Relaxed structures from a DFT study of interstitial C next to interstitial H in C (Fd-3m)

They can include metastable forms and reference structures, such as a clean host or a free molecule. Learned potentials proposed many of the starting structures, and made any amorphous part.

A periodic cell (C257H, charge +1), relaxed in DD-r2SCAN (17.3% exact exchange):
258
Lattice="-7.0913 7.0913 7.0913 7.0913 -7.0913 7.0913 7.0913 7.0913 -7.0913" pbc="T T T"
C 6.211 6.208 -6.206
C 7.1 5.326 -5.317
C 5.324 7.091 -5.318
C 6.22 4.45 -4.43
C 4.437 6.211 -4.429
C 4.441 9.728 -4.43
C 7.094 3.549 -3.545
C 3.555 3.581 -3.53
C 5.326 5.329 -3.54
C 8.864 5.316 -3.545
C 3.549 7.091 -3.54
C 5.323 8.856 -3.544
C 3.554 10.599 -3.533
C 6.209 2.662 -2.655
C 7.981 4.427 -2.66
C 2.66 6.211 -2.652
C 6.21 6.209 -2.653
C 4.435 7.975 -2.654
C 2.66 2.713 -2.62
C 4.438 4.45 -2.649
C 2.66 9.729 -2.648
C 3.542 1.786 -1.765
C 5.319 3.548 -1.77
C 8.864 3.514 -1.794
C 3.549 5.329 -1.762
C 7.092 5.316 -1.767
C 1.772 7.091 -1.765
C 5.322 7.094 -1.766
C 3.546 8.856 -1.765
C 1.772 10.612 -1.756
C 1.774 3.575 -1.75
C 2.658 0.889 -0.887
C 7.975 2.637 -0.896
C 11.53 2.641 -0.893
C 0.89 2.663 -0.884
C 4.432 2.662 -0.881
C 2.659 4.448 -0.871
C 6.205 4.426 -0.883
C 9.754 4.375 -0.923
C 0.884 6.208 -0.879
C 4.435 6.209 -0.879
C 2.659 7.974 -0.879
C 0.884 9.738 -0.876
C 4.427 9.753 -0.886
C 2.655 11.519 -0.885
C 0.886 13.294 -0.888
C 8.854 5.203 -0.053
C 3.539 0.001 -0.001
C 1.773 1.773 0
C 5.311 1.764 0
C 8.864 1.757 -0.005
C 12.417 1.762 -0.004
C 0.003 3.541 0.002
C 3.544 3.549 0.005
C 7.078 3.508 -0.009
C 10.646 3.51 -0.01
C 1.773 5.325 0.009
C 5.32 5.316 0.003
C -0.003 7.09 0.005
C 3.547 7.092 0.006
C 1.771 8.859 0.007
C 0.001 10.635 0.002
C 3.541 10.64 0.001
C 1.771 12.409 0
C 2.654 -0.884 0.886
C 6.197 -0.88 0.885
C 9.752 -0.881 0.884
C 0.89 0.884 0.886
C 4.424 0.883 0.886
C 7.974 0.879 0.885
C 11.529 0.879 0.884
C -0.874 2.643 0.886
C 6.193 2.638 0.885
C 9.754 2.633 0.883
C 2.658 2.659 0.888
C 0.887 4.431 0.888
C 4.43 4.428 0.891
C 7.959 4.362 0.87
C -0.887 6.2 0.888
C 2.659 6.207 0.891
C 6.207 6.199 0.898
C 0.885 7.976 0.89
C 4.432 7.98 0.887
C -0.885 9.757 0.891
C 2.657 9.75 0.888
C 0.887 11.524 0.887
C 3.536 -1.766 1.773
C 7.084 -1.759 1.773
C 10.641 -1.759 1.774
C 1.772 0.001 1.773
C 5.311 0 1.774
C 8.863 -0.001 1.773
C 0.007 1.765 1.773
C 3.538 1.768 1.774
C 7.084 1.758 1.774
C 10.641 1.757 1.773
C -1.752 3.514 1.773
C 1.772 3.545 1.773
C 5.301 3.521 1.773
C 8.862 3.502 1.774
C 7.045 5.228 1.762
C -0.001 5.316 1.773
C 3.546 5.318 1.774
C -1.773 7.087 1.776
C 1.772 7.092 1.773
C 5.32 7.091 1.774
C -0.001 8.865 1.774
C 3.545 8.865 1.773
C 1.772 10.637 1.773
C -1.749 10.67 1.776
C 6.194 -2.641 2.661
C 9.753 -2.635 2.666
C 0.89 -0.884 2.66
C 4.424 -0.884 2.661
C 7.975 -0.88 2.662
C -0.881 0.882 2.66
C 2.655 0.885 2.661
C 6.198 0.88 2.663
C 9.752 0.879 2.662
C 4.421 2.647 2.661
C 7.972 2.634 2.664
C 0.886 2.659 2.659
C -0.886 4.427 2.656
C 2.658 4.433 2.658
C 6.178 4.388 2.662
C 9.767 4.362 2.678
C 7.937 6.029 2.7
C 0.885 6.207 2.655
C 4.433 6.202 2.659
C -0.887 7.98 2.662
C 2.659 7.975 2.655
C -2.615 9.814 2.673
C 0.887 9.75 2.659
C 2.657 11.523 2.658
C 5.312 -1.767 3.547
C 0.003 0 3.548
C 3.54 -0.001 3.548
C 7.087 -0.001 3.55
C 1.771 1.774 3.546
C -0.001 3.549 3.542
C 3.543 3.544 3.545
C -1.779 5.316 3.544
C 1.771 5.326 3.537
C 5.317 5.31 3.542
C -0.003 7.091 3.542
C 3.547 7.091 3.541
C -1.765 8.878 3.548
C 1.773 8.857 3.538
C 3.544 10.632 3.542
C 7.082 -3.516 3.555
C 8.863 -1.759 3.553
C 5.311 1.765 3.55
C 8.863 1.758 3.552
C 7.083 3.517 3.553
C 8.875 5.228 3.591
C 6.206 -4.428 4.431
C 4.432 -2.665 4.428
C 7.975 -2.641 4.443
C 2.658 -0.892 4.432
C 6.2 -0.885 4.436
C 0.883 0.889 4.432
C 4.425 0.882 4.437
C 7.974 0.88 4.439
C 6.197 2.645 4.439
C -0.891 2.662 4.427
C 2.654 2.666 4.43
C -2.663 4.426 4.432
C 0.884 4.45 4.417
C 4.43 4.43 4.432
C -0.893 6.209 4.426
C 2.66 6.208 4.425
C 6.214 6.199 4.423
C -2.662 7.988 4.432
C 0.885 7.973 4.427
C 4.436 7.974 4.426
C 2.66 9.734 4.419
C 7.974 4.388 4.459
C 5.319 -3.551 5.317
C 3.543 -1.789 5.311
C 7.089 -1.767 5.325
C 1.769 -0.004 5.318
C 5.315 -0.004 5.322
C -0.003 1.786 5.311
C 3.54 1.774 5.322
C 7.087 1.765 5.326
C -1.776 3.548 5.318
C 5.316 3.543 5.321
C 1.769 3.579 5.294
C -3.549 5.316 5.316
C -0.006 5.328 5.311
C 3.548 5.326 5.312
C 7.094 5.31 5.32
C -1.78 7.094 5.314
C 1.772 7.091 5.313
C 5.327 7.09 5.31
C -0.002 8.856 5.314
C 3.549 8.853 5.311
C 6.209 -2.665 6.205
C 0.898 -0.894 6.214
C 4.437 -0.907 6.2
C -0.887 0.896 6.208
C 2.636 0.89 6.196
C 6.199 0.882 6.212
C 0.872 2.723 6.16
C 4.426 2.663 6.21
C -0.897 4.45 6.199
C 6.204 4.43 6.206
C 2.66 4.453 6.195
C -2.667 6.209 6.201
C 0.883 6.211 6.199
C 4.438 6.207 6.198
C -0.892 7.975 6.201
C 2.661 7.97 6.199
C 1.734 1.883 7.025
C 5.326 -1.789 7.093
C 0.006 0.016 7.11
C 3.544 -0.049 7.092
C -1.781 1.786 7.094
C 5.314 1.774 7.097
C -0.016 3.581 7.082
C 3.551 3.578 7.085
C -1.783 5.329 7.088
C 1.771 5.332 7.086
C 5.325 5.326 7.089
C -7.087 7.091 7.089
C -0.006 7.091 7.088
C 3.55 7.09 7.087
C 2.709 -1.143 7.928
C 0.785 1.1 7.929
C 4.468 -2.717 7.974
H 2.61 0.738 8.026
C 4.441 0.89 8.001
C -0.926 2.713 7.977
C 2.667 2.73 7.97
C -2.675 4.448 7.977
C 0.879 4.456 7.975
C 4.442 4.453 7.977
C 1.902 0.663 8.735
C 3.598 -1.888 8.874
C 1.78 -0.622 8.857
C -0.063 1.863 8.866
C 3.612 1.883 8.903
C -1.796 3.575 8.863
C 1.769 3.585 8.868
C 4.422 -0.894 9.739
C -0.883 0.894 9.738
C -2.662 2.663 9.747
C 0.87 2.714 9.767
C 2.708 1.101 9.852
C 0.025 -0.006 10.612
C 3.527 0.017 10.63
C -1.77 1.774 10.636
C 1.771 1.863 10.699
C 2.647 -0.893 11.521
C 0.899 0.894 11.52
C 1.771 0 12.408
C 0.001 1.774 12.407
C -0.881 0.883 13.291

A periodic cell (C257H, net moment 1 μB), relaxed in DD-r2SCAN (17.3% exact exchange):
258
Lattice="-7.0913 7.0913 7.0913 7.0913 -7.0913 7.0913 7.0913 7.0913 -7.0913" pbc="T T T"
C 6.238 6.23 -6.227
C 5.327 7.101 -5.325
C 4.442 6.209 -4.44
C 3.557 3.565 -3.553
C 5.328 5.323 -3.553
C 3.553 7.089 -3.551
C 10.637 3.543 -3.543
C 8.863 5.316 -3.549
C 3.541 10.632 -3.539
C 2.674 2.698 -2.67
C 6.209 2.663 -2.659
C 9.749 2.657 -2.656
C 4.444 4.444 -2.665
C 7.978 4.431 -2.661
C 2.665 6.206 -2.664
C 6.211 6.206 -2.663
C 4.439 7.97 -2.66
C 2.668 9.715 -2.665
C 3.585 1.831 -1.772
C 7.092 1.772 -1.771
C 10.635 1.78 -1.767
C 8.862 3.547 -1.772
C 1.78 3.573 -1.776
C 5.334 3.563 -1.774
C 3.554 5.326 -1.775
C 7.096 5.321 -1.774
C 1.776 7.084 -1.775
C 5.326 7.088 -1.774
C 3.557 8.842 -1.774
C 1.788 10.568 -1.786
C 6.203 0.887 -0.887
C 9.752 0.888 -0.885
C 2.719 0.986 -0.887
C 0.889 2.703 -0.883
C 4.456 2.692 -0.889
C 7.978 2.659 -0.886
C 2.666 4.448 -0.887
C 6.214 4.44 -0.887
C 9.74 4.441 -0.884
C 0.886 6.204 -0.886
C 4.44 6.205 -0.886
C 2.666 7.962 -0.885
C 0.887 9.707 -0.885
C 4.452 9.72 -0.883
C 2.708 11.428 -0.877
C 10.639 0.003 0.002
C 1.79 1.835 0.018
C 5.319 1.777 -0.004
C 8.863 1.772 0
C 7.093 3.545 -0.001
C -0.004 3.573 0.008
C 3.557 3.567 0.002
C 1.775 5.326 0.003
C 5.326 5.322 0.002
C 8.858 5.321 0.002
C -0.003 7.084 0.004
C 3.553 7.084 0.004
C 1.778 8.838 0.006
C 5.332 8.849 0.002
C -0.014 10.568 0.016
C 3.579 10.583 0.002
C 1.817 12.206 0.045
C -0.041 0.235 0.085
C 4.425 0.886 0.883
C 7.976 0.877 0.877
C 11.517 0.902 0.888
C 0.885 0.986 0.947
C -0.898 2.698 0.902
C 2.668 2.692 0.896
C 6.205 2.653 0.882
C 9.746 2.664 0.888
C 0.885 4.448 0.894
C 4.438 4.439 0.888
C 7.976 4.43 0.888
C -0.892 6.206 0.893
C 2.663 6.204 0.891
C 6.21 6.203 0.89
C 0.887 7.962 0.894
C 4.441 7.967 0.892
C -0.893 9.715 0.896
C 2.669 9.718 0.897
C 0.895 11.428 0.936
C 1.758 0.008 1.763
C 5.311 -0.005 1.765
C 8.866 -0.004 1.766
C 0 1.831 1.813
C 3.543 1.777 1.771
C 7.09 1.753 1.757
C 10.632 1.776 1.776
C 5.318 3.539 1.768
C 8.859 3.541 1.774
C -1.781 3.565 1.785
C 1.774 3.567 1.785
C -0.003 5.326 1.782
C 3.55 5.32 1.778
C 7.092 5.313 1.775
C -1.779 7.089 1.781
C 1.776 7.084 1.781
C 5.326 7.086 1.78
C -0.002 8.842 1.785
C 3.553 8.847 1.781
C -1.767 10.632 1.769
C 1.774 10.583 1.807
C 0.02 12.404 1.76
C 9.758 -2.647 2.649
C 4.421 -0.89 2.649
C 6.199 0.873 2.65
C 7.974 2.623 2.635
C 6.202 -2.651 2.652
C 0.888 -0.886 2.653
C 7.978 -0.887 2.652
C -0.883 0.901 2.664
C 2.655 0.886 2.653
C 9.752 0.878 2.654
C -2.662 2.664 2.664
C 0.883 2.692 2.684
C 4.429 2.653 2.657
C -0.893 4.444 2.672
C 2.66 4.439 2.666
C 6.206 4.412 2.652
C 9.744 4.432 2.671
C -2.668 6.209 2.67
C 0.886 6.205 2.668
C 4.437 6.199 2.665
C -0.888 7.97 2.667
C 2.664 7.967 2.669
C 0.889 9.72 2.68
C 4.435 9.746 2.663
C -2.656 9.755 2.657
C -0.88 11.524 2.651
C 2.655 11.511 2.661
C 7.09 -3.523 3.535
C 5.311 -1.77 3.539
C 8.868 -1.766 3.539
C 0.001 0.003 3.543
C 3.537 -0.005 3.539
C 7.088 -0.008 3.539
C 8.865 1.75 3.536
C -1.773 1.776 3.55
C 1.768 1.777 3.547
C 5.31 1.752 3.538
C 3.54 3.539 3.546
C 7.088 3.48 3.504
C 5.315 5.297 3.543
C -1.769 8.867 3.546
C 0.005 10.633 3.546
C -0.002 3.563 3.562
C -1.781 5.323 3.556
C 1.774 5.322 3.554
C 8.843 5.312 3.564
C -3.553 7.101 3.555
C -0.002 7.088 3.554
C 3.552 7.086 3.554
C 1.774 8.849 3.56
C 6.198 -4.397 4.426
C 4.424 -2.651 4.43
C 7.979 -2.644 4.427
C 2.653 -0.888 4.429
C 6.199 -0.888 4.427
C 0.885 0.887 4.431
C 4.422 0.873 4.427
C 7.977 0.87 4.427
C 6.192 2.62 4.42
C -0.887 2.663 4.437
C 2.654 2.653 4.433
C 7.968 4.315 4.378
C -2.668 4.432 4.44
C 0.885 4.44 4.442
C 4.424 4.412 4.434
C -0.891 6.206 4.439
C 2.662 6.203 4.438
C 6.211 6.15 4.439
C -2.655 7.992 4.436
C 0.887 7.971 4.441
C 4.438 7.979 4.439
C -4.455 6.23 4.466
C 7.082 -5.243 5.31
C 5.307 -3.523 5.318
C 3.537 -1.769 5.317
C 7.088 -1.766 5.316
C 1.767 -0.003 5.318
C 5.311 -0.008 5.316
C 7.086 1.745 5.314
C 0.001 1.772 5.32
C 3.529 1.753 5.318
C -1.774 3.541 5.324
C 1.771 3.545 5.321
C 5.276 3.48 5.316
C 7.039 5.046 5.267
C -3.559 5.313 5.339
C -0.002 5.321 5.324
C 3.547 5.313 5.32
C -1.776 7.094 5.321
C 1.774 7.089 5.324
C 5.314 7.096 5.342
C -5.234 7.326 5.278
H 7.153 6.928 5.381
C 6.141 -6.086 6.244
C 4.406 -4.396 6.21
C 6.199 -2.644 6.207
C 0.886 -0.886 6.206
C 4.424 -0.887 6.206
C -0.878 0.879 6.207
C 2.649 0.877 6.204
C 6.199 0.87 6.205
C 4.407 2.623 6.202
C 0.886 2.659 6.206
C 6.15 4.315 6.196
C -0.889 4.431 6.206
C 2.66 4.43 6.204
C 7.971 5.56 6.199
C -2.666 6.205 6.207
C 0.886 6.205 6.205
C 4.435 6.202 6.207
C 5.272 -5.25 7.103
C 3.528 -3.526 7.094
C 5.311 -1.766 7.096
C 0.004 -0.002 7.093
C 3.538 -0.004 7.094
C 5.308 1.75 7.093
C 1.772 1.772 7.091
C 0 3.547 7.09
C 3.546 3.541 7.087
C -1.777 5.316 7.091
C 1.774 5.321 7.086
C 5.336 5.312 7.071
C -3.556 7.099 7.077
C -0.001 7.088 7.086
C -4.462 6.188 7.948
C 4.421 -2.647 7.986
C 2.654 -0.886 7.982
C 0.887 0.888 7.98
C 4.426 0.878 7.98
C -0.884 2.657 7.977
C 2.66 2.664 7.974
C -2.658 4.419 7.975
C 0.888 4.441 7.968
C 4.443 4.432 7.972
C -0.891 6.204 7.972
C 2.663 6.206 7.973
C 1.775 3.565 8.848
C 3.536 -1.768 8.874
C 1.774 0.003 8.867
C 0.005 1.78 8.863
C 3.548 1.776 8.86
C -1.771 3.543 8.865
C -3.557 5.311 8.853
C -0.002 5.322 8.857
C 3.555 5.323 8.856
C 2.66 0.902 9.745
C 0.891 2.695 9.725
C 0.888 -0.889 9.755
C -0.88 0.887 9.757
C 0.023 0.005 10.633
C -1.767 1.777 10.643
C 1.783 1.841 10.591
C 0.925 1.005 11.46
C 0.771 -0.23 13.181

A periodic cell (C257H, charge -1), relaxed in DD-r2SCAN (17.3% exact exchange):
258
Lattice="-7.0913 7.0913 7.0913 7.0913 -7.0913 7.0913 7.0913 7.0913 -7.0913" pbc="T T T"
C 5.33 7.103 -5.328
C 4.445 6.212 -4.443
C 3.558 3.568 -3.554
C 5.331 5.325 -3.556
C 8.863 5.315 -3.552
C 3.554 7.089 -3.553
C 10.637 3.543 -3.543
C 3.539 10.633 -3.537
C 2.676 2.701 -2.671
C 6.21 2.665 -2.66
C 9.75 2.655 -2.655
C 4.446 4.446 -2.667
C 7.979 4.431 -2.662
C 2.666 6.206 -2.665
C 6.213 6.207 -2.665
C 4.44 7.97 -2.66
C 2.665 9.715 -2.662
C 3.587 1.835 -1.771
C 7.092 1.772 -1.771
C 10.636 1.78 -1.767
C 8.862 3.547 -1.772
C 1.78 3.576 -1.777
C 5.336 3.565 -1.774
C 3.555 5.327 -1.776
C 7.097 5.321 -1.775
C 1.776 7.084 -1.775
C 5.328 7.087 -1.775
C 3.557 8.841 -1.773
C 1.786 10.568 -1.783
C 6.202 0.887 -0.888
C 9.753 0.888 -0.884
C 2.717 0.995 -0.889
C 0.889 2.706 -0.883
C 4.458 2.694 -0.89
C 7.978 2.659 -0.886
C 2.667 4.449 -0.887
C 6.216 4.44 -0.888
C 9.739 4.442 -0.884
C 0.886 6.205 -0.886
C 4.441 6.205 -0.886
C 2.666 7.962 -0.884
C 0.887 9.705 -0.885
C 4.454 9.716 -0.881
C 2.707 11.428 -0.867
C 10.642 0.003 0.001
C 1.79 1.842 0.018
C 5.319 1.777 -0.005
C 8.863 1.772 -0.001
C 7.093 3.545 0
C -0.005 3.576 0.008
C 3.558 3.569 0.002
C 1.776 5.327 0.004
C 5.327 5.322 0.002
C 8.858 5.321 0.003
C -0.003 7.084 0.004
C 3.554 7.083 0.004
C 1.778 8.836 0.006
C 5.334 8.846 0.002
C -0.011 10.568 0.014
C 3.582 10.575 0.002
C 1.808 12.203 0.036
C -0.037 0.256 0.079
C -0.839 13.325 0.848
C 4.422 0.885 0.881
C 7.976 0.876 0.876
C 11.519 0.904 0.887
C 0.883 0.995 0.945
C -0.899 2.701 0.904
C 2.668 2.696 0.896
C 6.205 2.652 0.881
C 9.745 2.665 0.889
C 0.885 4.449 0.895
C 4.439 4.439 0.888
C 7.976 4.43 0.89
C -0.893 6.206 0.894
C 2.664 6.204 0.892
C 6.212 6.202 0.892
C 0.888 7.962 0.894
C 4.443 7.965 0.894
C -0.89 9.715 0.893
C 2.67 9.714 0.898
C 0.905 11.428 0.935
C 1.757 0.007 1.758
C 5.309 -0.006 1.764
C 8.867 -0.005 1.765
C 0.001 1.835 1.815
C 3.542 1.778 1.77
C 7.09 1.75 1.755
C 10.633 1.777 1.776
C 5.318 3.538 1.768
C 8.858 3.54 1.776
C -1.782 3.568 1.786
C 1.774 3.569 1.786
C -0.004 5.327 1.783
C 3.551 5.32 1.779
C 7.092 5.312 1.778
C -1.781 7.089 1.782
C 1.776 7.083 1.782
C 5.328 7.085 1.782
C -0.001 8.841 1.785
C 3.554 8.845 1.782
C -1.765 10.633 1.767
C 1.774 10.575 1.81
C 0.027 12.405 1.751
C 9.76 -2.646 2.647
C 0.888 -0.886 2.649
C 4.419 -0.893 2.647
C 6.198 0.871 2.648
C 7.972 2.62 2.633
C -0.875 11.526 2.645
C 6.202 -2.651 2.652
C 7.978 -0.887 2.651
C -0.883 0.903 2.663
C 2.653 0.885 2.65
C 9.752 0.878 2.654
C -2.663 2.666 2.665
C 0.882 2.695 2.686
C 4.429 2.652 2.657
C -0.895 4.446 2.674
C 2.66 4.439 2.667
C 6.207 4.408 2.653
C 9.74 4.435 2.677
C -2.671 6.212 2.673
C 0.886 6.205 2.669
C 4.44 6.196 2.668
C 7.978 6.203 2.668
C -0.888 7.97 2.668
C 2.666 7.965 2.671
C 0.891 9.716 2.682
C 4.435 9.745 2.663
C -2.654 9.757 2.656
C 2.655 11.507 2.66
C 7.09 -3.521 3.534
C 5.309 -1.77 3.537
C 8.869 -1.765 3.537
C 0.002 0.004 3.541
C 3.536 -0.006 3.537
C 7.088 -0.009 3.538
C 8.865 1.749 3.536
C -1.773 1.777 3.55
C 1.767 1.777 3.547
C 5.309 1.75 3.537
C 3.54 3.539 3.546
C 7.089 3.473 3.502
C 5.319 5.294 3.547
C -1.769 8.868 3.546
C 0.006 10.633 3.544
C -0.002 3.565 3.564
C -1.784 5.325 3.559
C 1.774 5.322 3.555
C 8.837 5.313 3.574
C -3.556 7.103 3.558
C -0.003 7.087 3.556
C 3.554 7.085 3.556
C 1.774 8.846 3.562
C 6.199 -4.394 4.427
C 4.424 -2.651 4.43
C 7.98 -2.642 4.426
C 2.652 -0.888 4.427
C 6.198 -0.888 4.426
C 0.884 0.887 4.43
C 4.42 0.871 4.426
C 7.976 0.87 4.426
C 6.191 2.616 4.419
C -0.888 2.665 4.438
C 2.653 2.652 4.433
C 7.959 4.315 4.379
C -2.674 4.435 4.444
C 0.884 4.44 4.444
C 4.425 4.408 4.435
C 6.217 6.143 4.445
C -0.893 6.207 4.441
C 2.664 6.202 4.44
C -2.656 7.994 4.436
C 0.888 7.969 4.443
C 4.441 7.978 4.442
C -4.471 6.234 4.481
C 7.082 -5.237 5.31
C 5.306 -3.521 5.318
C 3.536 -1.769 5.317
C 7.088 -1.765 5.316
C 1.766 -0.004 5.317
C 5.31 -0.009 5.316
C 7.087 1.744 5.315
C 0.001 1.772 5.32
C 3.527 1.75 5.318
C -1.775 3.541 5.325
C 1.772 3.545 5.321
C 5.274 3.473 5.317
C 7.048 5.047 5.276
C -3.569 5.314 5.346
C -0.003 5.321 5.325
C 3.55 5.312 5.32
C -1.779 7.095 5.321
C 1.775 7.088 5.325
C 5.319 7.095 5.342
C -5.24 7.347 5.282
H 7.161 6.924 5.389
C 6.145 -6.078 6.245
C 4.404 -4.393 6.211
C 6.198 -2.642 6.208
C 0.886 -0.887 6.206
C 4.423 -0.887 6.206
C -0.876 0.878 6.207
C 2.648 0.876 6.204
C 6.198 0.87 6.204
C 4.405 2.62 6.2
C 0.886 2.659 6.206
C 6.151 4.315 6.187
C -0.89 4.431 6.207
C 2.662 4.43 6.204
C 7.971 5.558 6.199
C -2.671 6.206 6.208
C 0.886 6.204 6.205
C 4.44 6.203 6.206
C 5.272 -5.247 7.102
C 3.527 -3.525 7.095
C 5.309 -1.765 7.097
C 0.006 -0.003 7.094
C 3.537 -0.005 7.095
C 5.308 1.749 7.094
C 1.771 1.772 7.091
C 0 3.547 7.09
C 3.548 3.54 7.086
C -1.78 5.315 7.091
C 1.775 5.321 7.086
C 5.346 5.313 7.065
C -3.561 7.099 7.076
C -0.002 7.087 7.085
C -4.468 6.18 7.942
C 4.419 -2.646 7.988
C 2.653 -0.885 7.984
C 0.888 0.888 7.981
C 4.426 0.878 7.98
C -0.883 2.655 7.978
C 2.661 2.665 7.973
C -2.659 4.416 7.974
C 0.888 4.442 7.967
C 4.449 4.435 7.968
C -0.892 6.203 7.971
C 2.665 6.206 7.972
C 1.775 3.567 8.846
C -3.561 5.308 8.849
C 3.534 -1.767 8.877
C 1.773 0.003 8.87
C 0.005 1.78 8.864
C 3.548 1.777 8.861
C -1.771 3.543 8.865
C -0.002 5.323 8.855
C 3.558 5.324 8.853
C 2.659 0.904 9.747
C 0.892 2.698 9.724
C -0.878 0.886 9.76
C 0.023 0.004 10.639
C -1.766 1.777 10.644
C 1.782 1.845 10.591
C 0.926 1.013 11.465
C 0.779 -0.233 13.189
